Relaxed surfaces of BaLa2Rh (R3m)

Miller indices refer to the conventional cell with roughly a = 4.3 Å, c = 30.4 Å. A slab's termination, or an adsorbate's site, needn't be the most stable one. Unless it was free, the lattice is the bulk crystal's, which may come from another functional.

A (0001) slab (1 Ba, 2 La and 1 Rh atoms), relaxed in RPBE with the first atom held:
4
Lattice="4.3203 0 0 -2.1602 3.7415 0 0 0 22.4323" pbc="T T F"
La 0 2.494 10.91
La 0 0 7.943
Rh 2.16 1.247 9.374
Ba 2.16 1.247 14.415

A (0001) slab (3 Ba, 6 La and 3 Rh atoms), relaxed in RPBE with the first 9 atoms held:
12
Lattice="0 7.483 0 -6.4805 3.7415 0 0 0 22.4323" pbc="T T F"
La 0 0 6.693
La -2.16 3.742 6.693
La -4.32 7.483 6.693
Rh -2.16 1.247 8.124
Rh -4.32 4.989 8.124
Rh 0 4.989 8.124
La -4.32 2.494 9.66
La 0 2.494 9.66
La -2.16 6.236 9.66
Ba -2.16 1.247 13.195
Ba -4.321 4.989 13.195
Ba 0 4.989 13.195

A (0001) slab with H added as an adsorbate (3 Ba, 1 H, 6 La and 3 Rh atoms), relaxed in RPBE with the first 9 atoms held:
13
Lattice="0 7.483 0 -6.4805 3.7415 0 0 0 22.4323" pbc="T T F"
La 0 0 6.693
La -2.16 3.742 6.693
La -4.32 7.483 6.693
Rh -2.16 1.247 8.124
Rh -4.32 4.989 8.124
Rh 0 4.989 8.124
La -4.32 2.494 9.66
La 0 2.494 9.66
La -2.16 6.236 9.66
Ba -4.32 5.144 13.26
Ba -6.364 8.673 13.264
Ba -2.277 8.673 13.264
H -4.32 7.5 14.367

A (0001) slab with H added as an adsorbate (3 Ba, 1 H, 6 La and 3 Rh atoms), relaxed in RPBE with the first 9 atoms held:
13
Lattice="0 7.483 0 -6.4805 3.7415 0 0 0 22.4323" pbc="T T F"
La 0 0 6.693
La -2.16 3.742 6.693
La -4.32 7.483 6.693
Rh -2.16 1.247 8.124
Rh -4.32 4.989 8.124
Rh 0 4.989 8.124
La -4.32 2.494 9.66
La 0 2.494 9.66
La -2.16 6.236 9.66
Ba -4.235 5.038 13.298
Ba -0.12 5.034 13.329
Ba -2.181 8.604 13.329
H -2.185 6.221 14.392

A (0001) slab with H added as an adsorbate (3 Ba, 1 H, 6 La and 3 Rh atoms), relaxed in RPBE with the first 9 atoms held:
13
Lattice="0 7.483 0 -6.4805 3.7415 0 0 0 22.4323" pbc="T T F"
La 0 0 6.693
La -2.16 3.742 6.693
La -4.32 7.483 6.693
Rh -2.16 1.247 8.124
Rh -4.32 4.989 8.124
Rh 0 4.989 8.124
La -4.32 2.494 9.66
La 0 2.494 9.66
La -2.16 6.236 9.66
H -4.32 2.494 12.145
Ba -2.257 1.303 13.14
Ba -4.32 4.877 13.14
Ba -6.384 8.786 13.14

A (0001) slab with OH added as an adsorbate (3 Ba, 1 H, 6 La, 1 O and 3 Rh atoms), relaxed in RPBE with the first 9 atoms held:
14
Lattice="0 7.483 0 -6.4805 3.7415 0 0 0 22.4323" pbc="T T F"
La 0 0 6.693
La -2.16 3.742 6.693
La -4.32 7.483 6.693
Rh -2.16 1.247 8.124
Rh -4.32 4.989 8.124
Rh 0 4.989 8.124
La -4.32 2.494 9.66
La 0 2.494 9.66
La -2.16 6.236 9.66
Ba -2.048 1.185 13.308
Ba -4.431 4.927 13.307
Ba 0 5.12 13.309
O -6.48 3.745 14.559
H -6.479 3.746 15.532

A (0001) slab with OH added as an adsorbate (3 Ba, 1 H, 6 La, 1 O and 3 Rh atoms), relaxed in RPBE with the first 9 atoms held:
14
Lattice="0 7.483 0 -6.4805 3.7415 0 0 0 22.4323" pbc="T T F"
La 0 0 6.693
La -2.16 3.742 6.693
La -4.32 7.483 6.693
Rh -2.16 1.247 8.124
Rh -4.32 4.989 8.124
Rh 0 4.989 8.124
La -4.32 2.494 9.66
La 0 2.494 9.66
La -2.16 6.236 9.66
Ba -2.249 1.298 13.315
Ba -4.32 4.886 13.315
Ba -6.391 8.781 13.316
O -4.319 2.494 14.519
H -4.319 2.493 15.492

A (0001) slab (1 Ba, 2 La and 1 Rh atoms, net moment 0.6 μB), relaxed in r2SCAN with the first atom held:
4
Lattice="4.2845 0 0 -2.1422 3.7105 0 0 0 22.2567" pbc="T T F"
La 0 2.474 10.864
La 0 0 7.936
Rh 2.142 1.237 9.344
Ba 2.142 1.237 14.313

A (0001) slab with H2O added as an adsorbate (3 Ba, 2 H, 6 La, 1 O and 3 Rh atoms, net moment 1.3 μB), relaxed in r2SCAN with the first 3 atoms held:
15
Lattice="0 7.4209 0 -6.4267 3.7105 0 0 0 22.2567" pbc="T T F"
Ba -2.142 1.237 6.694
Ba -4.284 4.947 6.694
Ba 0 4.947 6.694
La -4.26 2.496 10.132
La -6.426 6.15 10.131
La -2.136 6.188 10.117
Rh -6.418 8.657 11.591
Rh -4.258 4.944 11.652
Rh -2.122 8.644 11.651
La -4.293 7.431 13.016
La -2.112 3.761 13.099
La -0.025 7.376 13.11
O -1.117 5.594 15.134
H -0.313 5.113 15.427
H -1.582 5.861 15.942

A (0001) slab with H2O added as an adsorbate (3 Ba, 2 H, 6 La, 1 O and 3 Rh atoms, net moment 1.4 μB), relaxed in r2SCAN with the first 3 atoms held:
15
Lattice="0 7.4209 0 -6.4267 3.7105 0 0 0 22.2567" pbc="T T F"
Ba -2.142 1.237 6.694
Ba -4.284 4.947 6.694
Ba 0 4.947 6.694
La -4.278 2.47 10.14
La -6.422 6.192 10.143
La -2.154 6.194 10.142
Rh -0.01 4.961 11.639
Rh -2.142 1.238 11.658
Rh -4.289 4.948 11.651
La -2.14 3.712 13.049
La -6.42 3.707 13.066
La -4.285 7.422 13.135
O -3.851 7.349 15.767
H -3.392 6.527 16.004
H -3.249 8.063 16.028

A (0001) slab with NH3 added as an adsorbate (3 Ba, 3 H, 6 La, 1 N and 3 Rh atoms, net moment 1.4 μB), relaxed in r2SCAN with the first 3 atoms held:
16
Lattice="0 7.4209 0 -6.4267 3.7105 0 0 0 22.2567" pbc="T T F"
Ba -2.142 1.237 6.694
Ba -4.284 4.947 6.694
Ba 0 4.947 6.694
La -4.285 2.475 10.143
La -0.003 2.476 10.143
La -2.144 6.184 10.143
Rh -4.293 4.953 11.648
Rh -6.422 8.662 11.648
Rh -2.144 8.652 11.648
La -0.002 0.001 13.053
La -2.144 3.712 13.149
La -4.286 7.422 13.054
N -2.146 3.717 15.897
H -1.354 3.202 16.271
H -2.987 3.289 16.276
H -2.096 4.66 16.274

A (0001) slab with NH3 added as an adsorbate (3 Ba, 3 H, 6 La, 1 N and 3 Rh atoms, net moment 0.9 μB), relaxed in r2SCAN with the first 9 atoms held:
16
Lattice="0 7.4209 0 -6.4267 3.7105 0 0 0 22.2567" pbc="T T F"
La 0 0 6.686
La -2.142 3.71 6.686
La -4.284 7.421 6.686
Rh -2.142 1.237 8.094
Rh -4.284 4.947 8.094
Rh 0 4.947 8.094
La -4.284 2.474 9.614
La 0 2.474 9.614
La -2.142 6.184 9.614
Ba -2.126 1.244 12.83
Ba -4.286 4.961 13.104
Ba -6.423 8.635 13.345
N -0.099 5.291 16.173
H -0.333 6.236 16.467
H -0.779 4.667 16.6
H -5.62 8.778 16.579

A (0001) slab with NH3 added as an adsorbate (3 Ba, 3 H, 6 La, 1 N and 3 Rh atoms, net moment 2.3 μB), relaxed in r2SCAN with the first 9 atoms held:
16
Lattice="0 7.4209 0 -6.4267 3.7105 0 0 0 22.2567" pbc="T T F"
La 0 0 6.686
La -2.142 3.71 6.686
La -4.284 7.421 6.686
Rh -2.142 1.237 8.094
Rh -4.284 4.947 8.094
Rh 0 4.947 8.094
La -4.284 2.474 9.614
La 0 2.474 9.614
La -2.142 6.184 9.614
Ba -2.11 1.218 13.054
Ba -4.316 4.929 13.054
Ba 0 4.984 13.054
N 0 0 15.39
H -6.417 4.649 15.791
H -0.818 6.961 15.791
H -5.619 10.654 15.791
